Relaxed surfaces of In17N12 (R3m)

Miller indices refer to the conventional cell with roughly a = 3.5 Å, c = 141.4 Å. A slab's termination, or an adsorbate's site, needn't be the most stable one. Unless it was free, the lattice is the bulk crystal's, which may come from another functional.

A (0001) slab (17 In and 12 N atoms), relaxed in r2SCAN+rVV10 with the first 25 atoms held:
29
Lattice="3.5279 0 0 -1.764 3.0553 0 0 0 58.8829" pbc="T T F"
N 0 2.037 11.846
In 0 0 12.554
N 0 0 14.713
In 0 2.037 15.415
N 0 2.037 17.574
In 0 0 18.276
N 0 0 20.436
In 0 2.037 21.136
N 0 2.037 23.297
In 0 0 23.996
N 0 0 26.157
In 0 2.037 26.856
N 0 2.037 29.017
In 0 0 29.715
N 0 0 31.877
In 0 2.037 32.574
N 0 2.037 34.736
In 0 0 35.432
N 0 0 37.596
In 0 2.037 38.291
N 0 2.037 40.455
In 0 0 41.15
N 0 0 43.316
In 0 2.037 44.052
In 0 2.037 46.931
In 0 0 7.241
In 0 2.037 9.677
In 1.764 1.018 49.289
In 0 0 51.85

A (10-14) slab (68 In and 48 N atoms), relaxed in r2SCAN+rVV10 with the first 45 atoms held:
116
Lattice="3.5279 0 0 0 47.2365 0 0 0 27.3888" pbc="T T F"
In 1.764 19.874 11.387
N 0 30.662 11.475
N 1.764 16.33 11.694
In 0 28.506 11.662
In 1.764 39.536 11.729
In 1.764 14.177 11.88
N 0 24.965 11.968
N 1.764 10.629 12.187
In 0 22.81 12.155
In 1.764 8.477 12.373
N 0 19.267 12.462
In 0 42.054 12.534
In 0 17.113 12.648
N 1.764 4.928 12.681
In 1.764 2.777 12.867
N 0 13.568 12.955
In 0 11.415 13.141
N 0 33.688 13.258
In 1.764 44.65 13.331
N 0 7.867 13.448
In 0 31.53 13.445
In 0 5.715 13.635
N 0 27.989 13.751
N 0 2.159 13.943
In 0 25.834 13.938
In 1.764 37.378 13.961
In 0 47.219 14.131
N 0 22.292 14.244
In 1.764 34.509 14.209
In 0 20.137 14.431
N 1.764 30.925 14.519
N 0 16.593 14.738
In 1.764 28.769 14.706
In 0 39.8 14.773
In 0 14.44 14.924
N 1.764 25.228 15.012
N 0 10.893 15.231
In 1.764 23.074 15.199
In 0 8.741 15.417
N 1.764 19.53 15.506
In 1.764 42.317 15.578
N 0 5.191 15.725
In 1.764 17.377 15.692
In 0 3.04 15.911
N 1.764 13.831 15.999
N 0 33.351 7.255
In 0 31.341 7.637
N 0 27.541 7.662
N 0 21.81 8.149
In 0 25.547 8.095
In 1.764 34.13 8.086
N 1.764 30.462 8.414
In 1.764 28.292 8.521
In 1.764 37.026 8.485
N 0 16.084 8.636
In 0 19.813 8.552
In 0 39.457 8.802
N 1.764 24.706 8.914
In 0 14.089 9.04
In 1.764 22.548 9.03
N 0 10.369 9.134
N 1.764 18.973 9.377
In 0 8.376 9.535
In 1.764 16.821 9.519
N 0 4.61 9.656
In 1.764 41.915 9.655
N 1.764 13.259 9.875
In 1.764 11.111 10.014
In 0 2.62 10.06
N 1.764 33.474 10.231
In 0 44.449 10.195
N 1.764 7.537 10.368
In 1.764 5.39 10.506
In 1.764 31.315 10.455
N 1.764 27.761 10.695
N 1.764 1.737 10.869
In 1.764 25.611 10.933
N 1.764 22.034 11.197
In 0 34.25 11.168
In 0 37.119 11.213
In 1.764 46.829 11.24
In 1.764 11.685 16.152
In 0 44.951 16.211
N 1.764 34.019 16.345
N 1.764 8.124 16.482
In 1.764 31.849 16.564
In 1.764 5.981 16.652
N 1.764 28.241 16.842
N 1.764 2.367 16.929
In 0 35.048 17.013
In 1.764 0.23 17.089
In 1.764 26.09 17.071
In 0 37.949 17.124
N 1.764 22.522 17.332
In 0 29.22 17.495
N 0 31.26 17.548
In 1.764 20.377 17.564
N 1.764 16.812 17.825
In 0 23.48 18.01
In 1.764 40.369 18.003
In 1.764 14.669 18.061
N 0 25.518 18.065
N 1.764 11.082 18.293
In 0 17.77 18.506
In 1.764 8.939 18.553
N 0 19.807 18.562
In 0 42.988 18.603
N 1.764 5.293 18.771
In 1.764 3.127 19.02
In 0 12.047 18.971
N 0 14.082 19.047
In 0 6.268 19.445
In 1.764 45.526 19.394
N 0 8.305 19.509
N 0 2.47 19.925
In 0 0.534 20.582

A (0001) slab (17 In and 12 N atoms), relaxed in r2SCAN+rVV10 with the first 24 atoms held:
29
Lattice="3.5279 0 0 -1.764 3.0553 0 0 0 58.9099" pbc="T T F"
N 1.764 1.018 12.222
In 0 0 12.924
N 0 0 15.084
In 1.764 1.018 15.785
N 1.764 1.018 17.945
In 0 0 18.645
N 0 0 20.806
In 1.764 1.018 21.505
N 1.764 1.018 23.667
In 0 0 24.365
N 0 0 26.527
In 1.764 1.018 27.224
N 1.764 1.018 29.386
In 0 0 30.083
N 0 0 32.246
In 1.764 1.018 32.942
N 1.764 1.018 35.105
In 0 0 35.8
N 0 0 37.964
In 1.764 1.018 38.66
N 1.764 1.018 40.825
In 0 0 41.561
In 0 0 44.441
In 0 2.037 46.784
In 0 0 7.163
N 0 0 9.363
In 1.764 1.018 10.063
In 1.764 1.018 49.22
In 0 0 51.725

A (01-12) slab (68 In and 48 N atoms), relaxed in r2SCAN+rVV10 with the first 49 atoms held:
116
Lattice="3.5279 0 0 0 47.1046 0 0 0 28.243" pbc="T T F"
N 0 7.624 11.457
In 1.764 31.222 11.459
In 0 11.183 11.611
N 1.764 33.386 11.553
N 0 13.341 11.704
In 0 16.897 11.858
In 1.764 41.775 11.916
N 0 19.057 11.952
In 0 22.61 12.106
N 0 24.77 12.199
In 0 28.322 12.353
N 0 30.483 12.446
In 0 34.077 12.602
In 0 36.954 12.726
In 0 44.246 13.042
In 0 2.52 13.275
N 0 4.678 13.368
In 0 8.237 13.522
N 0 10.395 13.616
In 0 13.952 13.77
In 1.764 39.251 13.845
N 0 16.111 13.863
In 0 19.665 14.017
N 0 21.826 14.11
In 1.764 46.69 14.167
N 1.764 1.769 14.262
In 0 25.378 14.264
In 1.764 5.335 14.416
N 0 27.539 14.358
N 1.764 7.492 14.509
In 0 31.09 14.511
N 0 33.254 14.605
In 1.764 11.051 14.663
N 1.764 13.209 14.757
In 1.764 16.765 14.911
N 1.764 18.924 15.004
In 0 41.643 14.968
In 1.764 22.478 15.158
N 1.764 24.638 15.252
In 1.764 28.189 15.405
N 1.764 30.351 15.499
In 1.764 33.945 15.654
In 1.764 36.822 15.779
In 1.764 44.114 16.094
In 1.764 2.388 16.327
N 1.764 4.545 16.421
In 1.764 8.105 16.575
N 1.764 10.263 16.668
In 1.764 13.82 16.822
N 0 4.844 7.297
In 0 2.821 7.493
N 0 10.657 7.521
In 0 8.63 7.682
N 0 16.408 7.759
In 0 14.379 7.924
N 0 22.135 8.003
N 1.764 1.843 8.176
In 1.764 5.532 8.22
In 0 20.104 8.17
N 0 27.853 8.239
In 1.764 46.753 8.2
N 1.764 7.681 8.392
In 0 25.822 8.419
In 1.764 11.3 8.474
N 1.764 13.446 8.642
N 0 33.654 8.574
In 1.764 17.031 8.722
In 0 31.613 8.676
N 1.764 19.178 8.891
In 1.764 22.749 8.97
N 1.764 24.899 9.14
In 1.764 28.479 9.192
N 1.764 30.642 9.337
In 1.764 34.309 9.511
In 1.764 44.294 9.971
In 1.764 37.17 10.069
In 1.764 2.625 10.283
N 1.764 4.776 10.317
In 1.764 8.386 10.506
N 1.764 10.535 10.565
In 1.764 14.107 10.758
N 1.764 16.259 10.812
In 0 39.503 10.774
In 1.764 19.823 11.008
N 1.764 21.977 11.059
N 0 1.837 11.213
In 0 46.761 11.178
In 0 5.46 11.341
In 1.764 25.543 11.255
N 1.764 27.705 11.292
In 0 39.211 16.806
N 1.764 15.963 16.946
N 0 1.616 17.191
In 0 5.411 17.238
In 1.764 19.5 17.156
N 1.764 21.656 17.201
In 1.764 25.224 17.405
In 0 46.692 17.432
N 0 7.425 17.517
In 0 11.122 17.485
N 1.764 27.387 17.455
In 1.764 30.988 17.644
N 1.764 33.169 17.704
N 0 13.138 17.764
In 0 16.802 17.763
In 1.764 41.612 17.915
In 0 22.516 17.999
N 0 18.815 18.08
In 0 28.268 18.233
N 0 24.53 18.318
In 0 34.099 18.486
N 0 30.285 18.55
In 0 36.963 18.817
In 0 44.146 18.937
In 1.764 39.217 19.901
In 0 41.745 20.822

A (10-11) slab (68 In and 48 N atoms), relaxed in r2SCAN+rVV10 with the first 45 atoms held:
116
Lattice="3.5279 0 0 -1.764 47.0715 0 0 0 26.3766" pbc="T T F"
In 1.764 44.608 11.007
In 1.764 34.431 11.227
In 1.764 37.31 11.165
N 1.764 30.835 11.305
N 1.764 25.118 11.428
In 1.764 28.672 11.351
In 1.764 22.956 11.475
In 1.764 17.239 11.599
N 1.764 19.4 11.552
In 1.764 11.521 11.723
N 1.764 13.681 11.676
In 1.764 5.801 11.846
N 1.764 7.96 11.8
N 1.764 2.233 11.924
In 1.764 0.048 11.971
In 0 39.675 12.132
In 1.764 42.135 13.097
In 1.764 31.575 13.326
N 1.764 33.74 13.279
In 1.764 25.858 13.45
N 1.764 28.021 13.403
N 1.764 22.304 13.527
In 1.764 20.142 13.573
In 1.764 14.425 13.697
N 1.764 16.585 13.65
In 1.764 8.705 13.821
N 1.764 10.865 13.774
In 1.764 2.985 13.945
N 1.764 5.144 13.898
In 0 44.674 14.061
In 0 37.376 14.219
In 0 34.497 14.281
In 0 28.738 14.406
N 0 30.901 14.359
In 0 23.022 14.53
N 0 25.184 14.483
N 0 19.467 14.607
N 0 13.747 14.73
In 0 17.305 14.653
In 0 11.587 14.777
In 0 5.867 14.901
N 0 8.026 14.854
In 0 0.114 15.025
N 0 2.299 14.978
In 1.764 39.741 15.187
N 1.764 27.976 7.295
N 1.764 33.802 7.258
N 1.764 22.228 7.414
N 1.764 16.495 7.538
In 1.764 31.772 7.522
In 1.764 25.959 7.599
N 1.764 10.756 7.668
In 1.764 20.212 7.714
In 0 44.757 7.661
N 1.764 4.957 7.82
In 1.764 14.481 7.836
In 1.764 8.744 7.961
In 1.764 2.95 8.12
In 0 34.529 8.135
In 0 28.668 8.202
N 0 30.84 8.234
In 0 22.909 8.334
N 0 25.068 8.363
In 0 17.177 8.46
N 0 19.331 8.49
In 0 37.46 8.484
In 0 11.448 8.586
N 0 13.599 8.614
In 0 5.696 8.706
N 0 7.846 8.731
N 0 2.019 8.874
In 1.764 46.922 9.002
In 1.764 39.832 9.189
In 0 42.345 9.566
N 0 33.724 10.231
N 0 27.994 10.337
In 0 31.555 10.326
In 0 25.832 10.438
N 0 22.262 10.469
N 0 16.538 10.595
In 0 20.108 10.561
N 0 10.81 10.72
In 0 14.387 10.684
N 0 5.08 10.843
In 0 8.661 10.803
In 0 2.939 10.932
In 0 42.306 16.115
N 0 33.866 16.382
N 0 28.072 16.504
In 0 31.683 16.459
N 0 22.334 16.622
In 0 25.911 16.593
N 0 16.608 16.745
In 0 20.179 16.716
In 0 14.454 16.841
N 0 10.867 16.869
N 0 5.074 16.986
In 0 8.712 16.971
In 0 2.902 17.1
In 1.764 34.832 17.122
In 1.764 29.004 17.222
In 1.764 44.896 17.177
In 1.764 23.246 17.362
N 1.764 31.037 17.406
In 1.764 37.708 17.394
In 1.764 17.518 17.489
N 1.764 25.276 17.548
In 1.764 11.786 17.609
In 1.764 6.008 17.716
N 1.764 19.547 17.675
N 1.764 13.813 17.794
N 1.764 8.036 17.898
N 1.764 2.162 17.962
In 1.764 0.134 18.201
In 0 40.039 18.284
In 1.764 42.524 19.135

A (01-15) slab (68 In and 48 N atoms), relaxed in r2SCAN+rVV10 with the first 65 atoms held:
116
Lattice="3.5279 0 0 1.764 47.3352 0 0 0 29.4279" pbc="T T F"
In 3.528 13.358 11.438
In 1.764 41.243 11.383
In 1.764 4.717 11.528
In 3.528 33.516 11.571
N 3.528 15.507 11.671
N 1.764 6.864 11.76
In 3.528 36.379 11.881
In 1.764 10.405 12.143
In 3.528 19.044 12.054
N 3.528 21.193 12.286
N 1.764 12.553 12.376
In 3.528 24.728 12.669
In 3.528 43.636 12.666
In 1.764 16.092 12.759
N 3.528 26.879 12.901
N 1.764 18.241 12.991
In 1.764 38.599 13.145
In 1.764 1.653 13.245
In 3.528 30.413 13.284
In 1.764 21.776 13.374
N 1.764 3.8 13.477
N 3.528 32.566 13.517
N 1.764 23.927 13.606
In 1.764 7.342 13.861
In 1.764 46.003 13.946
In 1.764 27.461 13.989
N 1.764 9.49 14.093
N 3.528 0.84 14.181
N 1.764 29.612 14.222
In 3.528 40.914 14.42
In 1.764 13.029 14.476
In 3.528 4.389 14.565
In 1.764 33.188 14.608
N 1.764 15.178 14.709
N 3.528 6.535 14.798
In 1.764 36.051 14.918
In 1.764 18.715 15.091
In 3.528 10.077 15.181
N 1.764 20.865 15.324
N 3.528 12.225 15.413
In 1.764 24.399 15.706
In 1.764 43.308 15.703
In 3.528 15.763 15.796
N 1.764 26.55 15.939
N 3.528 17.912 16.029
In 3.528 38.271 16.183
In 3.528 1.325 16.283
In 1.764 30.084 16.321
In 3.528 21.448 16.411
N 3.528 3.472 16.515
N 3.528 23.598 16.644
N 1.764 32.237 16.554
In 3.528 7.014 16.898
In 3.528 27.132 17.026
In 3.528 45.674 16.984
N 3.528 9.161 17.131
N 1.764 0.512 17.219
N 3.528 29.283 17.259
In 3.528 12.701 17.514
In 1.764 40.586 17.458
In 1.764 4.06 17.603
In 3.528 32.859 17.646
N 3.528 14.849 17.746
N 1.764 6.207 17.835
In 3.528 35.722 17.956
N 1.764 4.358 7.437
In 1.764 2.328 7.503
N 1.764 10.131 8.012
In 1.764 46.451 7.976
N 3.528 1.309 8.123
In 1.764 8.098 8.051
In 3.528 4.981 8.409
In 1.764 13.815 8.632
N 1.764 15.851 8.62
N 3.528 7.113 8.707
In 3.528 10.705 9.008
In 1.764 19.502 9.245
N 1.764 21.54 9.233
N 3.528 12.839 9.291
In 3.528 16.397 9.633
In 1.764 43.93 9.657
N 3.528 18.535 9.909
In 1.764 25.189 9.862
N 1.764 27.229 9.852
In 3.528 22.081 10.247
In 3.528 1.96 10.273
N 3.528 4.101 10.453
N 3.528 24.223 10.525
In 1.764 30.901 10.505
N 1.764 32.942 10.579
In 3.528 7.685 10.861
In 3.528 27.772 10.86
In 3.528 46.278 10.965
N 1.764 1.11 11.145
N 3.528 9.826 11.051
N 3.528 29.919 11.141
In 1.764 9.961 18.009
In 3.528 18.348 18.211
N 1.764 11.96 18.409
N 3.528 20.497 18.397
In 1.764 15.62 18.632
In 3.528 43.05 18.692
In 3.528 24.039 18.828
N 3.528 26.194 19.018
N 1.764 17.607 19.091
In 1.764 38.032 19.109
In 1.764 21.301 19.252
In 3.528 29.757 19.437
N 3.528 31.922 19.621
N 1.764 23.291 19.698
In 1.764 27.011 19.86
N 1.764 29.005 20.303
In 3.528 40.505 20.445
In 1.764 32.767 20.497
In 1.764 35.576 20.977
In 3.528 37.873 22.021

A (10-17) slab (68 In and 48 N atoms), relaxed in r2SCAN+rVV10 with the first 67 atoms held:
116
Lattice="3.5279 0 0 -1.764 47.5974 0 0 0 29.4501" pbc="T T F"
In 0 24.853 11.372
N 1.764 3.91 11.454
In 0 10.413 11.499
N 1.764 29.972 11.626
In 1.764 1.775 11.777
N 0 21.338 11.904
N 0 6.892 12.032
In 1.764 27.832 11.95
In 1.764 41.408 11.954
In 0 19.2 12.228
In 0 4.757 12.356
N 1.764 24.318 12.483
In 0 44.05 12.584
N 0 15.683 12.761
In 1.764 22.179 12.807
N 0 1.228 12.89
In 0 13.546 13.084
N 1.764 33.105 13.212
In 1.764 46.665 13.218
N 1.764 18.663 13.339
In 1.764 30.964 13.536
N 0 10.026 13.618
In 1.764 16.526 13.663
In 0 36.833 13.677
In 0 7.89 13.941
N 1.764 27.45 14.068
In 0 33.986 14.108
N 1.764 13.007 14.196
In 1.764 39.302 14.333
In 1.764 25.311 14.392
N 0 4.368 14.475
In 1.764 10.871 14.52
N 0 30.429 14.647
In 0 2.233 14.798
N 1.764 21.796 14.925
In 0 28.29 14.971
In 0 41.866 14.975
N 1.764 7.349 15.053
In 1.764 19.658 15.249
In 1.764 5.214 15.377
N 0 24.775 15.504
In 1.764 44.507 15.605
N 1.764 16.14 15.782
In 0 22.637 15.827
N 1.764 1.685 15.911
In 1.764 14.004 16.105
N 0 33.563 16.232
In 0 47.122 16.239
N 0 19.121 16.36
N 1.764 10.483 16.639
In 0 31.422 16.557
In 0 16.984 16.684
In 1.764 37.29 16.698
In 1.764 8.348 16.962
N 0 27.907 17.089
In 1.764 34.443 17.129
N 0 13.465 17.217
In 0 25.769 17.413
In 0 39.759 17.354
N 1.764 4.825 17.496
In 0 11.328 17.541
N 1.764 30.887 17.668
In 1.764 2.69 17.819
N 0 22.253 17.946
In 1.764 28.747 17.992
In 1.764 42.323 17.996
N 0 7.807 18.074
N 1.764 32.354 7.23
In 1.764 30.376 7.746
N 1.764 26.59 8.016
In 0 33.195 8
In 0 36.081 8.389
In 1.764 24.623 8.552
N 0 29.547 8.58
In 1.764 38.593 8.632
In 0 27.391 8.835
N 1.764 20.9 8.868
In 0 41.261 9.238
In 1.764 18.932 9.399
N 0 23.832 9.423
N 1.764 15.245 9.715
In 0 21.688 9.701
In 1.764 13.277 10.245
N 0 32.667 10.189
N 0 18.164 10.286
N 1.764 9.632 10.637
In 0 16.024 10.56
In 0 30.536 10.556
N 0 27.005 11.036
In 1.764 36.35 11.015
In 1.764 7.655 11.122
N 0 12.531 11.146
In 1.764 33.49 11.079
In 0 38.837 11.374
In 0 20.123 18.346
In 0 5.671 18.37
N 1.764 25.305 18.489
In 1.764 23.261 18.585
In 0 44.904 18.583
N 0 2.116 18.862
N 0 16.574 18.853
In 1.764 47.564 19.014
In 0 14.445 19.217
N 1.764 19.621 19.38
In 1.764 17.583 19.458
N 0 10.876 19.711
In 0 8.748 20.088
N 1.764 13.924 20.241
In 1.764 11.889 20.316
N 0 5.117 20.543
In 0 2.969 20.913
In 1.764 6.143 21.141
N 1.764 8.178 21.084
In 1.764 45.322 21.316
N 1.764 2.289 21.82
In 1.764 0.238 21.861

A (01-18) slab (68 In and 48 N atoms), relaxed in r2SCAN+rVV10 with the first 72 atoms held:
116
Lattice="3.5279 0 0 0 47.7606 0 0 0 30.2394" pbc="T T F"
N 0 26.118 11.442
N 1.764 8.689 11.525
In 1.764 20.996 11.589
In 0 3.568 11.672
N 0 5.695 12.04
N 1.764 23.127 11.958
In 0 29.621 12.048
In 1.764 12.197 12.132
In 0 42.857 12.273
N 0 31.755 12.418
In 1.764 37.799 12.431
N 1.764 14.326 12.501
In 0 9.205 12.648
In 1.764 26.63 12.564
N 1.764 28.762 12.933
N 0 11.334 13.017
In 1.764 17.832 13.108
In 0 0.401 13.191
N 1.764 19.962 13.477
In 1.764 32.306 13.547
N 0 2.529 13.559
In 0 14.841 13.624
In 1.764 45.137 13.701
In 0 40.029 13.85
N 0 16.971 13.993
In 1.764 35.143 14.038
In 1.764 23.465 14.083
N 1.764 47.29 14.074
In 0 6.039 14.167
N 0 8.167 14.536
N 1.764 25.597 14.452
In 0 20.475 14.599
In 1.764 3.046 14.683
N 0 22.606 14.968
N 1.764 5.174 15.051
In 0 11.676 15.143
In 1.764 29.1 15.059
In 1.764 42.336 15.283
N 1.764 31.233 15.428
In 0 37.278 15.441
N 0 13.805 15.512
In 0 26.108 15.574
In 1.764 8.684 15.659
N 0 28.241 15.944
N 1.764 10.813 16.027
In 0 17.311 16.118
In 1.764 47.64 16.201
N 0 19.441 16.487
N 1.764 2.007 16.57
In 1.764 14.32 16.634
In 0 31.785 16.557
In 0 44.616 16.711
In 1.764 39.507 16.861
N 1.764 16.449 17.003
In 0 34.622 17.048
In 0 22.944 17.094
N 0 46.769 17.084
In 1.764 5.518 17.178
N 1.764 7.646 17.546
N 0 25.076 17.463
In 1.764 19.954 17.61
In 0 2.525 17.693
N 1.764 22.085 17.979
N 0 4.653 18.061
In 0 28.578 18.069
In 1.764 11.154 18.153
In 0 41.814 18.294
N 0 30.712 18.439
N 1.764 13.284 18.522
In 1.764 36.757 18.452
In 1.764 25.587 18.585
In 0 8.163 18.669
In 0 1.425 7.507
N 0 3.455 7.57
In 1.764 45.948 7.754
N 1.764 0.368 8.062
In 0 7.157 8.42
N 0 9.187 8.514
In 1.764 4.02 8.576
N 1.764 6.129 9.008
In 1.764 43.333 9.333
In 0 12.836 9.368
In 1.764 9.701 9.543
N 0 14.868 9.486
N 1.764 11.815 9.956
In 1.764 0.89 10.245
In 0 18.51 10.355
In 1.764 15.36 10.525
N 0 20.541 10.522
N 1.764 3.014 10.562
In 0 45.598 10.728
N 1.764 17.479 10.934
In 1.764 40.525 10.879
N 0 47.744 11.063
In 1.764 6.568 11.195
In 0 24.097 11.313
N 0 10.232 18.897
N 1.764 27.737 18.963
In 1.764 16.751 19.209
In 0 14.001 19.456
N 1.764 18.884 19.533
In 1.764 31.325 19.48
In 0 39.15 19.845
N 0 15.953 20.038
In 1.764 34.155 19.998
In 1.764 22.409 20.193
In 0 19.643 20.429
N 1.764 24.551 20.523
N 0 21.598 21.002
In 1.764 28.142 21.163
In 0 36.515 21.346
In 0 25.355 21.391
N 1.764 30.306 21.437
N 0 27.314 21.96
In 0 31.175 22.296
In 0 34.034 22.848
